Relaxed point defects in Zr6Ga2C (P21/c)

Each is one defect in a periodic cell, named by the atoms that it adds and removes. Nearby atoms may have rearranged, and its site needn't be the most stable one. Unless it was free, the lattice is the bulk crystal's, which may come from another functional.

Ru in place of one Zr atom (C8Ga16RuZr47, net moment 4.8 μB), relaxed in r2SCAN:
72
Lattice="-11.5834 0 0.0138 -5.5952 7.0729 8.7165 22.7737 0 -17.4467" pbc="T T T"
Zr 10.614 0.19 -15.197
Zr 16.368 0.176 -15.181
Zr 7.56 1.437 -13.495
Zr 13.349 1.41 -13.473
Zr 10.372 2.345 -12.686
Zr 16.131 2.361 -12.697
Ga 8.861 0.802 -10.941
Ga 14.65 0.806 -10.927
Zr 7.763 3.353 -10.853
Zr 13.545 3.357 -10.881
Ga 16.707 4.331 -10.867
Ga 10.897 4.335 -10.828
Zr 4.764 2.128 -9.132
Zr 10.556 2.114 -9.142
Zr 15.281 5.927 -9.113
Zr 9.361 5.986 -9.077
C -0.178 0.004 -8.692
C 5.605 0.015 -8.71
C 5.609 7.065 -8.677
Zr 1.766 1.182 -8.298
Zr 7.55 1.195 -8.312
Zr 6.47 4.932 -8.288
Zr 12.239 4.992 -8.306
Ga 0.264 2.772 -6.588
Ga 6.063 2.759 -6.571
Zr 3.433 3.743 -6.551
Zr 9.226 3.797 -6.592
Zr -0.807 0.207 -6.476
Zr 4.986 0.2 -6.48
Ga 2.362 6.301 -6.484
Ga 8.073 6.382 -6.547
Zr -3.829 1.432 -4.765
Zr 1.934 1.425 -4.771
Zr 0.843 4.728 -4.758
Zr 6.629 4.762 -4.773
C 8.594 3.568 -4.381
C 2.779 3.537 -4.331
Zr -1.042 2.36 -3.956
Zr 4.729 2.37 -3.936
Zr 3.625 5.641 -3.894
Zr 9.429 5.682 -3.938
Ga -2.544 0.801 -2.21
Ga 3.25 0.78 -2.246
Zr -3.603 3.369 -2.153
Zr 6.435 6.85 -2.215
Zr 0.63 6.894 -2.219
Zr 2.132 3.28 -2.097
Ga -0.469 4.328 -2.131
Ga 5.328 4.291 -2.091
Zr -0.752 2.085 -0.461
Zr -6.769 2.072 -0.36
Zr -1.934 5.899 -0.384
Zr 3.855 5.916 -0.396
C -5.819 0.017 0.011
Ru -9.676 0.985 0.232
Zr -3.859 1.181 0.398
Zr -4.94 4.96 0.443
Zr 0.866 4.983 0.417
Ga -10.973 2.687 2.012
Ga -5.361 2.745 2.129
Zr -8.038 3.686 2.119
Zr -2.095 3.7 2.13
Ga -9.031 6.291 2.241
Ga -3.231 6.273 2.232
Zr -10.546 4.684 3.929
Zr -4.729 4.7 3.942
C -2.789 3.532 4.346
C -8.582 3.543 4.352
Zr -1.955 5.641 4.788
Zr -7.753 5.653 4.789
Zr -10.778 6.882 6.495
Zr -4.909 6.875 6.552

Ru in place of one Ga atom (C8Ga15RuZr48, net moment 5.7 μB), relaxed in r2SCAN:
72
Lattice="-11.5834 0 0.0138 -5.5952 7.0729 8.7165 22.7737 0 -17.4467" pbc="T T T"
Zr 10.554 0.214 -15.235
Zr 16.358 0.18 -15.227
Zr 7.554 1.452 -13.586
Zr 13.338 1.395 -13.503
C 14.167 3.521 -13.094
Zr 16.117 2.363 -12.706
Zr 10.324 2.254 -12.582
Ru 8.768 0.763 -11.004
Ga 14.678 0.788 -10.953
Zr 7.779 3.201 -10.874
Zr 13.547 3.323 -10.871
Ga 10.937 4.329 -10.852
Ga 16.739 4.298 -10.86
Zr 10.528 2.083 -9.176
Zr 4.713 2.144 -9.091
Zr 9.443 5.886 -9.125
Zr 15.227 5.883 -9.142
C -0.164 0.007 -8.681
C 5.577 0.014 -8.686
C 11.39 7.056 -8.732
Zr 1.767 1.184 -8.29
Zr 7.518 1.184 -8.287
Zr 12.232 4.943 -8.304
Zr 6.437 4.959 -8.299
Ga 0.271 2.75 -6.566
Ga 6.071 2.763 -6.573
Zr 9.231 3.734 -6.585
Zr 3.448 3.753 -6.551
Zr -0.82 0.203 -6.482
Zr 4.945 0.204 -6.466
Ga 2.326 6.28 -6.52
Ga 8.131 6.275 -6.509
Zr -3.819 1.435 -4.771
Zr 1.985 1.447 -4.773
Zr 0.879 4.719 -4.752
Zr 6.66 4.72 -4.753
C -2.975 3.543 -4.349
C 2.812 3.578 -4.332
Zr 9.456 5.655 -3.95
Zr -1.03 2.376 -3.943
Zr 4.766 2.369 -3.949
Zr 3.705 5.735 -3.922
Ga -2.525 0.782 -2.233
Ga 3.252 0.785 -2.234
Zr 6.464 6.852 -2.2
Zr 0.617 6.964 -2.191
Zr -3.62 3.344 -2.128
Zr 2.22 3.374 -2.117
Ga -0.423 4.347 -2.121
Ga 5.325 4.311 -2.098
Zr 3.844 6.037 -0.499
Zr -6.643 2.089 -0.417
Zr -0.852 2.12 -0.426
Zr -1.955 5.895 -0.392
Zr -9.642 1.163 0.395
Zr -3.846 1.184 0.391
Zr -4.945 4.969 0.451
Zr 0.826 4.979 0.458
Ga -11.097 2.743 2.137
Ga -5.368 2.752 2.117
Zr -7.989 3.745 2.126
Zr -2.116 3.757 2.163
Ga -9.04 6.296 2.249
Ga -3.269 6.289 2.252
Zr -10.551 4.704 3.958
Zr -4.745 4.697 3.96
C -14.371 3.538 4.367
Zr -7.741 5.628 4.787
Zr -1.95 5.644 4.798
Zr -10.751 6.868 6.493
Zr -4.982 6.877 6.473
C -5.605 7.069 8.7

Ru in place of one C atom (C7Ga16RuZr48, net moment 0.3 μB), relaxed in r2SCAN:
72
Lattice="-11.5834 0 0.0138 -5.5952 7.0729 8.7165 22.7737 0 -17.4467" pbc="T T T"
Ru 11.597 0.007 -17.048
Zr 16.339 0.213 -15.261
Zr 10.346 0.246 -14.858
Zr 7.542 1.413 -13.505
Zr 13.337 1.447 -13.523
C 14.196 3.548 -13.059
Zr 16.125 2.331 -12.693
Zr 10.332 2.393 -12.637
Ga 14.605 0.789 -10.961
Ga 8.855 0.762 -10.944
Zr 7.737 3.289 -10.899
Zr 13.553 3.353 -10.855
Ga 16.696 4.284 -10.874
Ga 10.909 4.353 -10.828
Zr 4.729 2.062 -9.163
Zr 10.494 2.127 -9.145
Zr 15.305 5.839 -9.056
Zr 9.387 5.983 -9.123
C 11.369 0.009 -8.759
Zr 1.726 1.173 -8.342
Zr 7.52 1.161 -8.32
Zr 6.569 4.563 -8.344
Zr 12.222 4.959 -8.308
Ga 0.266 2.731 -6.599
Zr 3.368 3.686 -6.58
Zr 9.278 3.808 -6.57
Ga 8.067 6.368 -6.64
Zr 4.954 0.126 -6.49
Zr -0.841 0.171 -6.52
Ga 5.975 2.645 -6.534
Ga 2.244 6.25 -6.462
Zr 6.625 4.73 -4.855
Zr -3.824 1.442 -4.773
Zr 1.921 1.391 -4.776
Zr 0.776 4.702 -4.779
C 2.772 3.504 -4.404
C 8.574 3.561 -4.381
Zr 4.745 2.347 -3.994
Zr 9.393 5.679 -3.955
Zr -1.049 2.332 -3.947
Zr 3.568 5.609 -3.892
Ga 3.308 0.822 -2.259
Zr 6.372 6.902 -2.277
Ga -2.485 0.78 -2.164
Zr -3.626 3.323 -2.157
Zr 2.137 3.389 -2.21
Ga -0.5 4.345 -2.163
Ga 5.356 4.341 -2.201
Zr 0.62 6.859 -2.234
Zr -6.521 2.129 -0.488
Zr -0.801 2.234 -0.41
Zr 3.83 5.842 -0.417
Zr -1.96 5.885 -0.405
C -0.009 7.045 -0.006
Zr -3.793 1.136 0.412
Zr -9.243 1.673 0.43
Zr -4.948 4.976 0.391
Zr 0.851 4.953 0.422
Ga -5.261 2.757 2.092
Zr -2.211 3.732 2.139
Ga -11.198 2.731 2.153
Zr -7.819 3.84 2.216
Ga -3.287 6.284 2.211
Ga -9.074 6.304 2.256
Zr -4.784 4.732 3.947
Zr -10.51 4.703 3.974
C -2.825 3.548 4.345
Zr -7.736 5.681 4.831
Zr -1.983 5.65 4.788
Zr -4.868 6.834 6.528
Zr -10.729 6.874 6.495
C -11.352 7.072 8.698
